Relaxed point defects in Nb9PO25 (I-4)

Each is one defect in a periodic cell, named by the atoms that it adds and removes. Nearby atoms may have rearranged, and its site needn't be the most stable one. Unless it was free, the lattice is the bulk crystal's, which may come from another functional.

One O vacancy (Nb27O74P3, charge +2), loosely relaxed in r2SCAN:
104
Lattice="0 0 -11.4697 7.8355 -7.8355 -5.7348 -7.8355 -7.8355 -5.7348" pbc="T T T"
O -0.832 -13.898 -19.223
Nb -1.714 -12.308 -19.189
O 0.138 -11.307 -19.107
Nb 1.746 -10.519 -19.123
O 2.764 -12.181 -19.047
O -4.308 -10.713 -17.277
O -0.81 -8.864 -17.308
O 0.068 -15.574 -17.205
O -1.76 -11.775 -17.228
O 2.251 -10.231 -17.186
Nb -2.595 -9.844 -17.19
Nb 4.416 -9.484 -17.196
O 6.076 -8.673 -17.211
O -3.563 -8.182 -17.183
O 0.135 -11.28 -15.376
Nb -1.68 -12.303 -15.257
Nb 1.753 -10.499 -15.322
O -2.39 -10.138 -15.303
O 3.872 -9.586 -15.263
O -7.655 -7.863 -15.298
O -3.943 -5.974 -15.32
O 2.425 -5.589 -15.317
O -0.805 -13.888 -15.191
O 2.746 -12.188 -15.242
O 1.028 -8.592 -15.175
O -1.074 -7.104 -15.193
P -0.017 -7.829 -14.352
O -0.735 -8.868 -13.477
O 0.725 -6.772 -13.526
O 4.362 -5.127 -13.462
O -1.714 -11.695 -13.388
O -4.346 -10.58 -13.435
Nb -2.652 -9.581 -13.364
Nb 4.392 -9.569 -13.374
O 5.996 -8.65 -13.371
O -3.416 -7.952 -13.427
O -6.014 -7.003 -13.36
Nb -4.434 -6.12 -13.359
Nb 2.642 -6.092 -13.353
O -2.265 -5.396 -13.37
O 1.768 -3.962 -13.409
O 2.245 -10.329 -13.324
O 3.377 -7.737 -13.256
Nb 0.033 -15.617 -11.468
O -0.876 -13.875 -11.47
Nb -1.717 -12.241 -11.487
O 0.287 -11.33 -11.47
Nb 1.648 -10.162 -11.477
O -2.392 -10.063 -11.491
O 2.391 -5.59 -11.492
Nb -1.809 -5.09 -11.499
O -0.164 -4.329 -11.513
Nb 1.694 -3.416 -11.488
O 0.982 -1.735 -11.475
O 3.798 -9.75 -11.441
O 0.964 -8.395 -11.378
O -3.881 -6.068 -11.45
O -2.812 -3.44 -11.407
O -1.134 -7.022 -11.332
P -0.105 -7.702 -10.452
O -0.746 -8.841 -9.673
O -1.734 -11.697 -9.597
O -4.368 -10.561 -9.626
O 2.237 -10.35 -9.585
O 5.988 -8.62 -9.574
O 3.339 -7.745 -9.601
O -5.999 -7.025 -9.577
O 0.679 -6.701 -9.629
Nb -4.428 -6.111 -9.551
Nb 2.671 -6.068 -9.553
O 4.383 -5.133 -9.602
O 1.779 -3.949 -9.586
Nb -2.675 -9.59 -9.538
Nb 4.404 -9.558 -9.537
O -2.271 -5.378 -9.527
O -3.408 -7.949 -9.444
O -2.385 -10.142 -7.688
O 2.427 -5.588 -7.675
Nb -1.747 -5.165 -7.675
O -0.122 -4.414 -7.67
Nb 1.743 -3.438 -7.664
O 3.868 -9.579 -7.635
O -7.656 -7.858 -7.641
O -3.926 -5.986 -7.581
O -2.732 -3.461 -7.563
O 0.811 -1.851 -7.591
Nb -0.009 -0.056 -7.646
O 0.982 -8.619 -7.547
O -1.075 -7.085 -7.511
P -0.029 -7.85 -6.691
O 0.755 -6.832 -5.854
O 4.375 -5.069 -5.797
O 1.795 -3.991 -5.761
O 3.459 -7.677 -5.699
O -6.057 -6.668 -5.73
Nb -4.239 -6.491 -5.721
Nb 2.642 -6.065 -5.721
O -2.308 -5.425 -5.71
O -0.125 -4.438 -3.886
O 0.775 -1.872 -3.878
Nb -1.758 -5.174 -3.837
O -2.717 -3.452 -3.766
Nb 1.727 -3.452 -3.841
Nb 0.011 -0.059 -3.824

One Nb vacancy (Nb26O75P3, charge -5), loosely relaxed in r2SCAN:
104
Lattice="0 0 -11.4697 7.8355 -7.8355 -5.7348 -7.8355 -7.8355 -5.7348" pbc="T T T"
O -0.863 -13.873 -19.166
O 0.129 -11.279 -19.153
Nb -1.696 -12.232 -19.14
Nb 1.787 -10.488 -19.122
O 2.718 -12.22 -19.014
O -4.33 -10.63 -17.275
O -0.752 -8.868 -17.304
O -1.752 -11.721 -17.235
O 2.241 -10.228 -17.163
Nb -2.679 -9.56 -17.197
Nb 4.449 -9.533 -17.158
O 6.136 -8.806 -17.183
O -3.49 -7.982 -17.185
O -0.853 -13.875 -15.261
Nb -1.718 -12.248 -15.317
O 2.709 -12.247 -15.308
O 0.12 -11.276 -15.313
Nb 1.779 -10.51 -15.275
O -2.44 -10.077 -15.323
O 3.869 -9.604 -15.302
O -7.63 -7.886 -15.278
O 2.429 -5.549 -15.302
O 1.014 -8.593 -15.158
O -1.072 -7.124 -15.191
O -3.906 -6.081 -15.238
P -0.014 -7.837 -14.329
O 5.914 -8.691 -13.648
O -0.786 -8.851 -13.48
O 0.71 -6.748 -13.539
O -1.804 -11.699 -13.437
O -4.403 -10.565 -13.434
O 2.341 -10.297 -13.427
Nb -2.674 -9.622 -13.377
Nb 7.583 -7.945 -13.399
O 3.421 -7.696 -13.417
Nb -4.508 -6.174 -13.352
Nb 2.659 -6.079 -13.38
O -2.254 -5.437 -13.361
O 4.36 -5.076 -13.411
O 1.758 -3.933 -13.411
Nb 4.16 -9.708 -13.28
O -3.461 -8.002 -13.346
O -6.091 -7.03 -13.283
Nb -1.374 -12.093 -11.497
O 0.274 -11.538 -11.527
O -2.376 -10.093 -11.505
O 7.67 -7.918 -11.461
O -3.879 -6.124 -11.453
O 2.407 -5.586 -11.503
Nb -1.783 -5.175 -11.499
O -0.158 -4.354 -11.513
Nb 1.709 -3.401 -11.495
O 0.94 -1.765 -11.474
Nb 0.026 -15.553 -11.45
O -1.066 -13.988 -11.449
O 3.082 -12.025 -11.426
O 4.311 -9.307 -11.427
O 1.099 -8.455 -11.435
O -2.798 -3.525 -11.392
O -1.047 -7.044 -11.333
P 0.083 -7.825 -10.593
O -0.728 -8.847 -9.718
O 4.352 -5.073 -9.654
O -1.785 -11.682 -9.561
O -4.371 -10.538 -9.635
Nb 4.221 -9.668 -9.564
Nb -2.57 -9.583 -9.554
O -6.068 -7.059 -9.634
O 0.724 -6.758 -9.642
Nb -4.489 -6.185 -9.56
O 1.753 -3.932 -9.588
O -3.417 -7.995 -9.543
Nb 7.63 -7.941 -9.515
O 3.444 -7.678 -9.45
Nb 2.626 -6.09 -9.549
O -2.263 -5.432 -9.539
O 2.331 -10.205 -9.448
O 5.936 -8.678 -9.239
O -2.421 -10.065 -7.675
O -3.888 -6.08 -7.661
O 2.41 -5.562 -7.691
Nb -1.786 -5.228 -7.691
O -0.15 -4.451 -7.715
Nb 1.679 -3.442 -7.662
O 3.878 -9.616 -7.552
O -7.63 -7.866 -7.636
O -2.712 -3.486 -7.588
O 0.757 -1.865 -7.59
O 1.02 -8.588 -7.533
O -1.041 -7.111 -7.514
P 0.027 -7.821 -6.656
O 0.779 -6.798 -5.838
O 4.337 -5.007 -5.805
O 1.729 -3.966 -5.764
O 3.547 -7.675 -5.702
O -6.136 -6.707 -5.722
Nb 2.834 -5.991 -5.734
Nb -4.434 -5.904 -5.716
O -2.229 -5.44 -5.708
Nb 1.747 -3.425 -3.85
O 0.768 -1.867 -3.874
Nb -1.77 -5.214 -3.826
O -0.147 -4.441 -3.834
O -2.731 -3.483 -3.75

One Nb vacancy (Nb26O75P3, charge -4, atomic moments summing to 0.9 μB), loosely relaxed in r2SCAN:
104
Lattice="0 0 -11.4697 7.8355 -7.8355 -5.7348 -7.8355 -7.8355 -5.7348" pbc="T T T"
O -0.853 -13.87 -19.161
O 0.139 -11.266 -19.154
Nb -1.658 -12.218 -19.142
Nb 1.803 -10.474 -19.123
O 2.723 -12.213 -19.023
O -4.341 -10.63 -17.278
O -0.765 -8.843 -17.315
O -1.746 -11.715 -17.235
O 2.258 -10.222 -17.163
Nb -2.682 -9.556 -17.203
Nb 4.447 -9.488 -17.164
O 6.125 -8.748 -17.189
O -3.496 -7.982 -17.185
O -0.836 -13.862 -15.26
Nb -1.65 -12.212 -15.315
O 2.713 -12.242 -15.294
O 0.14 -11.263 -15.313
Nb 1.815 -10.496 -15.27
O -2.434 -10.066 -15.326
O 3.877 -9.6 -15.307
O -7.62 -7.881 -15.278
O 2.407 -5.569 -15.311
Nb -1.799 -5.243 -15.288
O 1.017 -8.598 -15.156
O -3.893 -6.076 -15.236
O -1.04 -7.117 -15.144
P 0.006 -7.857 -14.293
O 5.927 -8.688 -13.666
O -0.775 -8.88 -13.461
O -1.802 -11.694 -13.441
O -4.406 -10.578 -13.444
O 2.359 -10.265 -13.422
Nb -2.694 -9.622 -13.383
O -3.464 -7.997 -13.355
Nb 7.597 -7.938 -13.392
O 3.443 -7.691 -13.398
O 0.748 -6.82 -13.449
Nb 2.708 -6.057 -13.399
O 4.376 -5.057 -13.42
O 1.742 -3.947 -13.419
Nb 4.195 -9.694 -13.284
O -6.092 -7.025 -13.273
Nb -4.51 -6.168 -13.346
O -2.259 -5.444 -13.349
O -0.986 -13.937 -11.465
Nb -1.359 -12.067 -11.498
O 0.236 -11.355 -11.532
O -2.409 -10.084 -11.503
O 7.662 -7.93 -11.458
O 2.423 -5.597 -11.512
Nb -1.809 -5.137 -11.492
O -0.147 -4.403 -11.509
Nb 1.706 -3.408 -11.5
O 0.91 -1.785 -11.474
Nb 0.046 -15.553 -11.445
O 3.06 -12.024 -11.421
O 4.321 -9.317 -11.426
O 0.975 -8.598 -11.388
O -3.887 -6.111 -11.448
O -2.774 -3.493 -11.398
O -1.121 -7.091 -11.323
P -0.065 -7.842 -10.519
O -0.75 -8.919 -9.69
O 0.775 -6.836 -9.742
O 4.385 -5.06 -9.651
O -1.789 -11.688 -9.563
O -4.423 -10.572 -9.63
Nb -2.718 -9.652 -9.557
Nb 4.243 -9.673 -9.563
O -6.069 -7.063 -9.643
Nb -4.493 -6.186 -9.556
Nb 2.729 -6.048 -9.57
O 1.753 -3.947 -9.597
O 2.342 -10.189 -9.45
O -3.429 -7.999 -9.536
Nb 7.626 -7.926 -9.505
O 3.461 -7.678 -9.484
O -2.26 -5.434 -9.542
O 5.936 -8.667 -9.222
O -2.433 -10.067 -7.679
O -3.882 -6.077 -7.662
O 2.401 -5.578 -7.71
Nb -1.789 -5.228 -7.692
O -0.152 -4.449 -7.728
Nb 1.666 -3.446 -7.677
O 3.883 -9.61 -7.555
O -7.612 -7.875 -7.638
O -1.009 -7.099 -7.553
O -2.707 -3.489 -7.581
O 0.764 -1.863 -7.6
O 1.032 -8.584 -7.529
P 0.036 -7.81 -6.662
O 0.777 -6.787 -5.837
O 4.346 -4.998 -5.809
O 1.72 -3.971 -5.772
O 3.535 -7.664 -5.71
O -6.112 -6.729 -5.724
Nb 2.835 -5.973 -5.749
Nb -4.431 -5.899 -5.72
O -2.226 -5.461 -5.708
Nb 1.647 -3.462 -3.855
O 0.741 -1.876 -3.881
O -0.164 -4.463 -3.832
O -2.718 -3.493 -3.744

One P vacancy (Nb27O75P2, charge -5), relaxed in r2SCAN:
104
Lattice="0 0 -11.4697 7.8355 -7.8355 -5.7348 -7.8355 -7.8355 -5.7348" pbc="T T T"
O 0 -15.668 -21.024
O -0.798 -13.837 -19.13
Nb -1.752 -12.238 -19.138
O 0.131 -11.266 -19.1
Nb 1.737 -10.456 -19.121
O 2.691 -12.212 -19.04
O -0.742 -8.894 -17.305
O -1.784 -11.744 -17.234
O -4.401 -10.591 -17.224
O 2.269 -10.261 -17.175
Nb 4.444 -9.657 -17.181
Nb -2.724 -9.617 -17.225
O 6.03 -8.662 -17.202
O -3.439 -7.976 -17.209
O -0.83 -13.866 -15.299
Nb -1.823 -12.279 -15.317
O 2.759 -12.236 -15.271
O 0.14 -11.276 -15.293
Nb 1.781 -10.562 -15.276
O -2.425 -10.104 -15.325
O 3.908 -9.618 -15.265
O -3.906 -6.052 -15.264
O 2.426 -5.567 -15.325
O 1.059 -8.58 -15.192
O -1.057 -7.093 -15.192
P 0.001 -7.837 -14.381
O -4.376 -10.525 -13.455
O -0.716 -8.894 -13.526
O 0.721 -6.78 -13.528
O 4.378 -5.149 -13.461
O 0 -15.662 -13.38
O -1.812 -11.708 -13.41
O 2.31 -10.297 -13.379
Nb -2.618 -9.573 -13.379
Nb 4.401 -9.589 -13.36
O 6.001 -8.635 -13.367
O -3.428 -7.967 -13.4
O 3.43 -7.705 -13.398
O -6 -7.037 -13.365
Nb -4.4 -6.083 -13.359
Nb 2.621 -6.099 -13.378
O -2.307 -5.374 -13.377
O 1.816 -3.963 -13.411
O 0.07 -11.183 -11.552
O -0.067 -4.488 -11.551
O -0.813 -13.847 -11.483
Nb -1.636 -12.195 -11.501
Nb 1.67 -10.192 -11.454
O -2.464 -10.089 -11.522
O 1.346 -8.476 -11.482
O 7.833 -7.834 -11.471
O -1.344 -7.196 -11.484
O 2.467 -5.581 -11.523
Nb 1.638 -3.476 -11.504
O 0.813 -1.824 -11.491
O 2.733 -12.18 -11.431
O 3.893 -9.607 -11.445
O -3.89 -6.063 -11.444
Nb -1.666 -5.48 -11.45
O -2.727 -3.49 -11.433
O -1.771 -11.728 -9.583
O -4.342 -10.569 -9.596
Nb -2.356 -9.505 -9.576
Nb 2.357 -6.165 -9.577
O 4.341 -5.1 -9.596
O 1.773 -3.942 -9.584
O 2.255 -10.302 -9.507
Nb 4.359 -9.47 -9.526
O -0.639 -9.185 -9.54
O 6.013 -8.651 -9.539
O -3.348 -7.906 -9.476
O 3.349 -7.764 -9.477
O -6.012 -7.019 -9.543
O 0.639 -6.482 -9.545
Nb -4.358 -6.2 -9.526
O -2.252 -5.369 -9.505
O 2.462 -5.525 -7.65
Nb 1.755 -3.436 -7.67
O 0.798 -1.836 -7.663
O -2.461 -10.146 -7.65
O 3.873 -9.648 -7.618
O -3.871 -6.022 -7.618
Nb -1.736 -5.216 -7.648
O -0.129 -4.407 -7.626
O -2.689 -3.459 -7.572
Nb 0.001 -0.002 -7.644
O 1.058 -8.554 -7.502
O -1.058 -7.119 -7.502
P 0 -7.836 -6.648
O 0.744 -6.777 -5.838
Nb 2.726 -6.054 -5.754
O 4.402 -5.079 -5.758
O 1.784 -3.929 -5.763
O 3.441 -7.694 -5.738
O -6.028 -7.007 -5.729
Nb -4.441 -6.014 -5.711
O -2.266 -5.41 -5.702
Nb -1.78 -5.108 -3.801
O -0.139 -4.396 -3.816
O -2.755 -3.434 -3.804
Nb 1.823 -3.393 -3.849
O 0.829 -1.806 -3.826
Nb 0.001 0 -3.818
Nb 0.001 0 0

One P vacancy (Nb27O75P2, charge -4, atomic moments summing to 0.9 μB), loosely relaxed in r2SCAN:
104
Lattice="0 0 -11.4697 7.8355 -7.8355 -5.7348 -7.8355 -7.8355 -5.7348" pbc="T T T"
O -0.083 -15.582 -21.014
Nb -1.724 -12.24 -19.156
O -0.793 -13.827 -19.129
O 0.14 -11.261 -19.119
Nb 1.749 -10.465 -19.117
O 2.683 -12.229 -19.019
O -1.793 -11.733 -17.253
O -4.39 -10.592 -17.287
O -0.75 -8.889 -17.292
O -0.063 -15.587 -17.201
O 2.265 -10.273 -17.165
Nb 4.435 -9.66 -17.167
Nb -2.727 -9.63 -17.241
O 6.027 -8.682 -17.205
O -3.442 -7.982 -17.192
O -0.796 -13.839 -15.303
Nb -1.816 -12.287 -15.331
O 0.127 -11.247 -15.312
Nb 1.772 -10.559 -15.277
O -2.441 -10.106 -15.335
O -3.9 -6.045 -15.263
O 2.402 -5.563 -15.329
O 2.736 -12.245 -15.212
O 3.892 -9.619 -15.24
O 1.083 -8.567 -15.2
O -1.018 -7.066 -15.163
P 0.031 -7.834 -14.367
O -0.691 -8.91 -13.537
O 0.764 -6.818 -13.479
O 4.382 -5.125 -13.499
O -0.042 -15.579 -13.373
O -1.808 -11.713 -13.416
O -4.368 -10.514 -13.429
Nb -2.593 -9.572 -13.395
O -3.399 -7.964 -13.402
Nb -7.797 -7.851 -13.359
O 3.433 -7.698 -13.352
O -5.977 -7.066 -13.37
Nb -4.381 -6.085 -13.356
Nb 2.654 -6.072 -13.375
O -2.31 -5.346 -13.375
O 1.83 -3.948 -13.419
O 2.242 -10.247 -13.333
Nb 4.41 -9.573 -13.34
O 6.016 -8.666 -13.35
O 0.118 -11.306 -11.554
O -0.065 -4.46 -11.568
O -0.859 -13.853 -11.488
Nb -1.74 -12.246 -11.513
O 2.76 -12.19 -11.451
O -2.423 -10.106 -11.535
O -1.338 -7.172 -11.516
O 2.469 -5.576 -11.52
Nb 1.633 -3.473 -11.505
O 0.825 -1.803 -11.48
Nb 1.661 -10.37 -11.445
O 3.838 -9.582 -11.437
O -3.883 -6.055 -11.436
Nb -1.665 -5.462 -11.444
O -2.748 -3.492 -11.413
Nb -0.007 -0.007 -11.447
O 1.147 -8.548 -11.312
O -0.53 -9.174 -9.743
O -1.755 -11.709 -9.603
O -4.312 -10.517 -9.616
Nb -2.28 -9.489 -9.603
O -5.979 -7.065 -9.553
Nb 2.366 -6.152 -9.566
O 4.35 -5.12 -9.6
O 1.803 -3.914 -9.587
O 2.265 -10.37 -9.512
Nb 4.356 -9.466 -9.526
O 6.006 -8.636 -9.538
O -3.286 -7.914 -9.518
O 3.302 -7.781 -9.474
O 0.64 -6.431 -9.549
Nb -4.351 -6.203 -9.522
O -2.254 -5.362 -9.499
O -2.379 -10.093 -7.69
Nb 1.774 -3.435 -7.662
O 0.801 -1.831 -7.667
O 3.866 -9.651 -7.615
O -3.864 -6.067 -7.612
O 2.459 -5.513 -7.639
Nb -1.735 -5.202 -7.64
O -0.129 -4.394 -7.625
O 1.032 -8.572 -7.516
O -1.083 -7.142 -7.539
O -2.732 -3.475 -7.541
P -0.034 -7.852 -6.674
O 0.703 -6.775 -5.869
O 1.784 -3.918 -5.756
O 3.405 -7.703 -5.73
O -6.033 -7.001 -5.706
Nb -4.424 -6.056 -5.706
Nb 2.641 -6.089 -5.744
O -2.247 -5.43 -5.697
O 4.349 -5.098 -5.749
Nb -1.76 -5.092 -3.8
O -0.126 -4.369 -3.812
O -2.751 -3.421 -3.83
Nb 1.86 -3.371 -3.849
O 0.832 -1.796 -3.825
Nb 0.006 -0.008 -3.8

One interstitial O atom (Nb27O76P3, charge -2), loosely relaxed in r2SCAN:
106
Lattice="0 0 -11.4697 7.8355 -7.8355 -5.7348 -7.8355 -7.8355 -5.7348" pbc="T T T"
Nb -1.709 -12.23 -19.161
O 0.146 -11.234 -19.188
O -0.79 -13.823 -19.141
O 2.733 -12.157 -19.025
O -0.87 -8.718 -17.376
O -1.724 -11.703 -17.254
O -4.3 -10.717 -17.289
O 2.242 -10.209 -17.193
Nb -2.704 -9.605 -17.216
Nb 4.409 -9.556 -17.201
O 6.011 -8.677 -17.2
O -3.722 -8.131 -17.176
Nb -7.83 -7.839 -17.098
O -0.77 -13.817 -15.278
Nb -1.699 -12.23 -15.333
O 2.723 -12.164 -15.26
O 0.145 -11.226 -15.347
Nb 1.756 -10.422 -15.32
O -2.412 -10.087 -15.345
O 3.858 -9.545 -15.286
O -3.89 -6 -15.268
O 2.43 -5.586 -15.332
O 0.985 -8.548 -15.202
O 7.72 -7.876 -15.244
O -1.03 -6.986 -15.166
P -0.042 -7.786 -14.337
O -4.372 -10.617 -13.461
O -0.804 -8.827 -13.521
O 0.773 -6.812 -13.474
O 4.401 -5.119 -13.463
O -1.76 -11.702 -13.429
O 2.242 -10.222 -13.373
Nb -2.732 -9.602 -13.395
Nb 4.451 -9.505 -13.377
O -3.492 -7.97 -13.381
O 3.448 -7.68 -13.359
O -5.981 -6.952 -13.374
Nb 2.654 -6.064 -13.383
Nb -4.312 -6.02 -13.36
O 1.908 -3.932 -13.404
O 6.063 -8.686 -13.348
Nb -7.727 -7.767 -13.271
O -2.274 -5.386 -13.339
O -0.881 -13.864 -11.48
Nb -1.712 -12.232 -11.513
O 0.162 -11.3 -11.532
Nb 1.783 -10.498 -11.505
O -2.418 -10.071 -11.518
O 3.9 -9.599 -11.458
O 2.421 -5.6 -11.512
Nb -1.747 -5.175 -11.457
O -0.117 -4.369 -11.499
Nb 1.734 -3.434 -11.501
O 0.915 -1.777 -11.467
O 2.778 -12.189 -11.42
O 1.013 -8.617 -11.383
O 7.752 -7.807 -11.424
O -1.021 -7.084 -11.36
O -3.863 -6.061 -11.437
O -2.763 -3.454 -11.435
P -0.005 -7.857 -10.522
O -4.372 -10.607 -9.652
O -0.76 -8.878 -9.675
O 0.798 -6.839 -9.704
O 4.412 -5.127 -9.661
O -1.76 -11.707 -9.611
O 2.244 -10.23 -9.552
Nb -2.71 -9.598 -9.571
Nb 4.471 -9.513 -9.55
Nb 2.668 -6.069 -9.561
O 1.911 -3.942 -9.62
O 6.072 -8.685 -9.546
O -3.452 -7.964 -9.514
Nb -7.689 -7.755 -9.453
O 3.463 -7.687 -9.549
O -5.942 -6.978 -9.478
Nb -4.269 -5.996 -9.5
O -2.284 -5.36 -9.543
O -0.073 -4.363 -8.065
Nb 1.758 -10.433 -7.691
O -2.424 -10.095 -7.699
O -0.969 -6.946 -7.656
O 2.434 -5.585 -7.692
O -2.869 -3.478 -7.701
Nb 1.631 -3.447 -7.686
O 3.866 -9.562 -7.642
O 7.743 -7.873 -7.615
O -3.851 -5.997 -7.586
O 0.89 -1.765 -7.625
O 1.003 -8.554 -7.519
Nb -1.689 -4.989 -7.337
P -0.043 -7.737 -6.745
O 0.732 -6.741 -5.867
O 4.347 -5.044 -5.818
O 1.705 -3.968 -5.776
O 3.433 -7.672 -5.732
O -6.101 -6.944 -5.702
Nb -4.412 -6.134 -5.696
Nb 2.664 -6.056 -5.739
O -2.359 -5.99 -5.682
O -1.104 -4.051 -5.733
Nb -1.694 -5.035 -4.046
Nb 1.655 -3.439 -3.854
O 0.865 -1.785 -3.858
O -2.827 -3.492 -3.725
O -0.053 -4.415 -3.461

One interstitial O atom (Nb27O76P3, charge -1, atomic moments summing to 0.9 μB), loosely relaxed in r2SCAN:
106
Lattice="0 0 -11.4697 7.8355 -7.8355 -5.7348 -7.8355 -7.8355 -5.7348" pbc="T T T"
Nb -1.704 -12.227 -19.152
O 0.142 -11.232 -19.182
O -0.788 -13.824 -19.126
O 2.734 -12.168 -19.039
O -0.816 -8.763 -17.36
O -4.319 -10.631 -17.278
O -1.743 -11.694 -17.248
O 2.242 -10.221 -17.195
Nb -2.681 -9.586 -17.204
Nb 4.401 -9.553 -17.201
O 6.001 -8.667 -17.196
O -3.585 -8.039 -17.167
Nb 7.826 -7.839 -17.089
O -0.776 -13.822 -15.284
Nb -1.699 -12.23 -15.328
O 2.723 -12.173 -15.257
O 0.141 -11.228 -15.348
Nb 1.757 -10.436 -15.324
O -2.407 -10.08 -15.331
O 3.848 -9.553 -15.289
O -3.903 -6.033 -15.27
O 2.419 -5.573 -15.33
O 1.005 -8.547 -15.207
O 7.727 -7.872 -15.242
O -1.025 -7.006 -15.173
P -0.015 -7.791 -14.341
O -0.772 -8.83 -13.512
O 0.775 -6.799 -13.482
O 4.402 -5.112 -13.468
O -1.76 -11.701 -13.424
O -4.356 -10.604 -13.433
O 2.239 -10.222 -13.374
Nb -2.681 -9.586 -13.384
Nb 4.439 -9.527 -13.383
O 6.054 -8.701 -13.366
O -3.463 -7.969 -13.367
O 3.45 -7.685 -13.356
O -5.994 -6.977 -13.351
Nb 2.669 -6.063 -13.377
Nb -4.353 -6.049 -13.369
O 1.911 -3.924 -13.399
Nb -7.765 -7.784 -13.261
O -2.267 -5.4 -13.348
O -0.869 -13.857 -11.475
Nb -1.72 -12.234 -11.506
O 0.151 -11.279 -11.53
Nb 1.765 -10.477 -11.508
O -2.399 -10.069 -11.513
O 3.905 -9.616 -11.461
O 2.43 -5.588 -11.508
Nb -1.749 -5.167 -11.47
O -0.118 -4.378 -11.503
Nb 1.737 -3.419 -11.501
O 0.879 -1.787 -11.467
O 2.761 -12.178 -11.421
O 1.026 -8.588 -11.383
O 7.718 -7.839 -11.422
O -1.026 -7.076 -11.362
O -3.861 -6.052 -11.443
O -2.757 -3.458 -11.423
P 0.004 -7.833 -10.524
O -4.352 -10.6 -9.668
O -0.742 -8.866 -9.678
O 0.787 -6.811 -9.697
O -1.757 -11.701 -9.604
O 2.243 -10.23 -9.556
Nb -2.668 -9.584 -9.562
Nb 4.451 -9.529 -9.552
Nb 2.675 -6.066 -9.556
O 4.407 -5.117 -9.649
O 1.903 -3.933 -9.616
O 6.055 -8.699 -9.545
O -3.441 -7.967 -9.532
O 3.455 -7.69 -9.545
O -5.972 -6.995 -9.511
Nb -4.335 -6.037 -9.52
O -2.277 -5.39 -9.534
Nb -7.742 -7.782 -9.445
O -0.094 -4.345 -8.07
Nb 1.761 -10.445 -7.691
O -2.42 -10.083 -7.693
O 2.424 -5.57 -7.688
O -2.858 -3.494 -7.719
Nb 1.694 -3.421 -7.686
O 3.859 -9.57 -7.637
O 7.728 -7.882 -7.612
O -0.987 -7 -7.634
O -3.88 -6.038 -7.61
O 0.883 -1.776 -7.627
O 1.028 -8.554 -7.53
Nb -1.693 -5.056 -7.548
P -0.021 -7.765 -6.735
O 0.733 -6.746 -5.872
O 4.338 -5.034 -5.813
O 1.658 -3.966 -5.772
O 3.427 -7.67 -5.727
O -6.086 -6.968 -5.725
Nb -4.434 -6.108 -5.71
Nb 2.657 -6.055 -5.734
O -2.344 -5.786 -5.706
O -1.166 -4.15 -5.746
Nb -1.685 -5.063 -3.915
Nb 1.71 -3.419 -3.851
O 0.87 -1.79 -3.856
O -2.82 -3.498 -3.699
O -0.07 -4.377 -3.444

One interstitial Nb atom (Nb28O75P3, charge +5), loosely relaxed in r2SCAN:
106
Lattice="0 0 -11.4697 7.8355 -7.8355 -5.7348 -7.8355 -7.8355 -5.7348" pbc="T T T"
Nb 0.061 -15.497 -19.221
O -0.853 -13.863 -19.234
Nb -1.734 -12.167 -19.16
O 0.159 -11.341 -19.161
Nb 1.739 -10.498 -19.077
O 2.76 -12.203 -19.024
O -4.342 -10.665 -17.401
O -1.747 -11.721 -17.252
O -0.832 -8.775 -17.25
Nb -2.709 -9.597 -17.19
O 2.264 -10.257 -17.134
Nb 4.409 -9.593 -17.129
O 5.976 -8.658 -17.128
O -3.578 -8.022 -17.143
O 3.388 -7.755 -17.011
Nb 0.093 -15.552 -15.26
O -0.876 -13.906 -15.315
O 2.657 -12.251 -15.293
Nb -1.743 -12.21 -15.319
O 0.108 -11.251 -15.283
Nb 1.727 -10.492 -15.279
O -2.461 -10.118 -15.332
O -3.808 -6.038 -15.266
O 2.287 -5.558 -15.328
O 4.017 -9.799 -15.152
O 1.094 -8.56 -15.165
O -0.759 -6.794 -15.173
P 0.088 -7.764 -14.331
O -0.812 -8.756 -13.605
O -4.441 -10.439 -13.497
O 4.36 -5.059 -13.518
O 1.64 -4.007 -13.49
O -1.851 -11.722 -13.411
Nb -2.647 -9.556 -13.368
O 3.561 -7.674 -13.422
O -5.977 -7.043 -13.414
O 0.868 -6.874 -13.366
Nb 2.68 -6.013 -13.38
O -2.213 -5.416 -13.368
O 2.32 -10.348 -13.343
Nb 4.328 -9.417 -13.287
O -3.432 -7.945 -13.344
Nb -4.342 -6.078 -13.347
O 6.08 -8.709 -13.032
O 0.096 -11.308 -11.559
O 0.872 -1.812 -11.553
O -0.844 -13.903 -11.491
Nb -1.745 -12.272 -11.497
Nb 1.726 -10.558 -11.473
O -2.454 -10.07 -11.5
O 2.457 -5.579 -11.528
Nb -1.733 -5.179 -11.486
O -0.116 -4.419 -11.497
O -2.746 -3.49 -11.462
Nb 1.719 -3.419 -11.547
O 3.748 -9.594 -11.421
O 1.004 -8.654 -11.405
O -3.843 -6.077 -11.429
O 2.712 -12.227 -11.274
O -1.023 -7.073 -11.276
P 0.047 -7.863 -10.519
O 6.084 -9.045 -10.102
O 0.873 -6.886 -9.678
O 4.36 -5.03 -9.69
O -1.785 -11.681 -9.61
Nb -2.574 -9.529 -9.552
O -0.697 -8.893 -9.649
Nb 2.71 -6.078 -9.573
O 1.796 -3.933 -9.626
O -0.009 -0.284 -9.555
O -4.385 -10.5 -9.55
O 2.249 -10.214 -9.494
Nb 4.262 -9.578 -9.481
O -3.38 -7.925 -9.465
O 3.655 -7.626 -9.491
Nb -4.358 -6.069 -9.534
O -2.315 -5.247 -9.471
O -5.989 -7.08 -9.441
O -0.046 -4.55 -7.767
O -2.362 -10.087 -7.686
O 2.496 -5.546 -7.698
Nb 1.805 -3.52 -7.717
O 3.87 -9.538 -7.58
O -1.076 -7.086 -7.575
O -3.914 -5.908 -7.6
Nb -1.711 -5.19 -7.625
O 0.957 -8.644 -7.498
O 0.583 -2.037 -7.237
O -2.163 -3.243 -6.886
P -0.047 -7.826 -6.686
O 0.741 -6.759 -5.931
Nb 7.787 -7.865 -5.786
O -6.109 -7.005 -5.832
O 4.354 -5.147 -5.753
O 1.868 -4.005 -5.788
Nb -0.791 -2.202 -5.79
O -0.004 -0.152 -5.765
Nb -4.463 -6.15 -5.733
Nb 2.653 -6.125 -5.707
O -2.333 -5.608 -5.721
O -0.572 -3.909 -4.668
O 0.75 -1.881 -4.212
Nb -1.869 -5.149 -3.918
Nb 1.823 -3.428 -3.908
O -2.908 -3.498 -3.654
O -0.225 -0.301 -1.992
